Ti2Nb3 (R-3m)

This crystal was modelled from Ti2W3 (R-3m; itself a constructed crystal) by replacing W by Nb.

Method
The geometry is from r2SCAN (our DFT code, 500 eV cutoff) under symmetry constraints. Values from PBEsol (our DFT code) follow a separate relaxation.

Computing times, on virtual CPUs of a shared AMD EPYC server
Method | k-points | One run
r2SCAN (our DFT code) | 10×10×10 | 51 s on 1 CPU
PBEsol (our DFT code) | 10×10×10 | 33 s on 1 CPU
OFR2 (VASP) | 10×10×10 | not given
TPSS (Quantum ESPRESSO) | 10×10×10 | not given
HSE06 (our DFT code) | 8×8×8 | 45 s on 4 CPUs
One run is the wall time to compute the 5-atom cell from scratch, at fixed geometry with those k-points, plus any analysis of its bands, orbitals and charges, which differs between methods.

The plasma energy is the unscreened one, from the bands' slopes on the Fermi surface, which was sampled on a fine grid of its own, and not on the k-mesh. It is not the plasmon's energy, which is shifted by transitions between bands. Among metals that have been measured, Drude fits to optical data mostly come within 10% of such values for simple and noble metals. They are up to about 40% lower for transition metals and their compounds, and lower still for strongly correlated ones. The mean over directions is a root mean square. The product ρλ of resistivity and mean free path follows from the Fermi surface alone, which was sampled on a fine grid of its own, and not on the k-mesh. It assumes one mean free path λ for all electrons, and gives neither ρ nor λ by itself. The smaller it is, the less resistivity a thin film's or wire's surfaces add. As a guide to real films it is rough: among metals that have been measured, fits to resistivity against thickness match it for some, and are larger for most, at times tenfold. The mean over directions is a harmonic one.

Properties
Property | r2SCAN | PBEsol
Formation energy (eV/atom) | 0.029 | 0.021
Volume per atom (Å³) | 17.61 | 17.08
Drude plasma energy (mean over directions), in eV | 4.84 | 5.18
Resistivity times mean free path, ρλ (mean over directions), in 10⁻¹⁶ Ω m² | 8.24 | 7.03

It has no band gap in r2SCAN, and the states at the Fermi level are mainly Nb d and Ti d. It has none in HSE06 either.

Stability
At 0 K, r2SCAN finds no imaginary vibration in a supercell of 320 atoms. In r2SCAN it is unstable against its elements.

Structure
The crystal is trigonal (R-3m). Its primitive cell in extended XYZ format, in Å:
5
Lattice="2.3271 1.3435 4.6942 -2.3271 1.3435 4.6942 0 -2.6871 4.6942" pbc="T T T"
Ti 0 0 2.85
Ti 0 0 11.232
Nb 0 0 0
Nb 0 0 5.724
Nb 0 0 8.358